Relaxed structures: In0.875Ga0.125As/AlSb on GaSb(001)

Each layer is strained to the substrate's lattice, and an alloy is one quasirandom cell.

A superlattice of the two layers (Al24As24Ga3In21Sb24), relaxed in r2SCAN:
96
Lattice="8.6394 0 0 0 8.6394 0 0 0 36.4805" pbc="T T T"
In 0.001 0.005 0.701
In 4.318 0.005 0.701
In 0 4.315 0.7
Ga 4.317 4.315 0.695
As 2.259 4.307 2.125
As 6.377 4.315 2.11
As 2.16 0.014 2.213
As 6.479 0.006 2.2
In 2.179 2.181 3.719
In 6.46 2.181 3.686
In 2.178 6.46 3.67
In 6.459 6.46 3.666
As 4.34 2.159 5.244
As 8.619 2.169 5.211
As 4.321 6.48 5.194
As 8.636 6.468 5.161
In 4.343 4.342 6.723
In 8.614 4.341 6.712
In 4.342 8.616 6.729
In 8.612 8.615 6.72
As 2.166 -0.001 8.208
As 2.157 4.32 8.178
As 6.481 4.418 8.271
As 6.467 8.534 8.301
In 2.181 2.178 9.698
In 6.463 2.174 9.698
In 2.176 6.462 9.697
Ga 6.46 6.455 9.7
As 8.538 6.477 11.073
As 0.001 2.156 11.165
As 4.324 2.255 11.244
As 4.416 6.383 11.156
Ga 4.345 4.338 12.613
In 8.62 4.342 12.62
In 4.342 8.617 12.622
In 8.617 8.612 12.624
As 2.264 4.344 14.006
As 6.379 4.324 14.054
As 2.162 8.619 14.102
As 6.478 8.637 14.152
In 2.183 2.186 15.558
In 6.458 2.186 15.608
In 2.184 6.456 15.599
In 6.457 6.455 15.618
As 0.014 2.182 17.102
As 0.006 6.459 17.12
As 4.307 2.165 17.151
As 4.315 6.476 17.17
Al 0.006 0.004 18.391
Al 4.315 0.005 18.435
Al 0.006 4.317 18.425
Al 4.315 4.317 18.446
Sb 2.149 0.002 19.968
Sb 6.492 0.004 19.958
Sb 2.155 4.319 19.985
Sb 6.486 4.318 19.975
Al 2.156 2.157 21.525
Al 6.485 2.158 21.52
Al 2.156 6.484 21.523
Al 6.485 6.484 21.515
Sb -0.001 2.16 23.079
Sb 4.322 2.158 23.072
Sb 4.322 6.483 23.07
Sb 8.638 6.482 23.077
Al 0 0 24.629
Al 4.321 0.001 24.626
Al 0 4.321 24.628
Al 4.321 4.321 24.625
Sb 2.161 0.001 26.178
Sb 6.481 0.001 26.18
Sb 2.16 4.321 26.181
Sb 6.481 4.321 26.183
Al 2.158 2.158 27.733
Al 6.483 2.158 27.734
Al 2.158 6.483 27.733
Al 6.483 6.483 27.734
Sb 0.001 2.151 29.294
Sb 4.32 2.158 29.28
Sb 0.001 6.49 29.293
Sb 4.32 6.483 29.279
Al 4.321 0 30.835
Al 0 4.321 30.832
Al 4.321 4.321 30.823
Al 0 0 30.87
Sb 2.182 0 32.411
Sb 6.459 -0.001 32.413
Sb 2.164 4.321 32.373
Sb 6.476 4.321 32.375
Al 2.184 2.179 33.946
Al 6.456 2.179 33.948
Al 2.184 6.462 33.949
Al 6.456 6.462 33.953
Sb 0.001 2.16 35.432
Sb 0.003 6.48 35.44
Sb 4.318 2.25 35.527
Sb 4.317 6.389 35.535
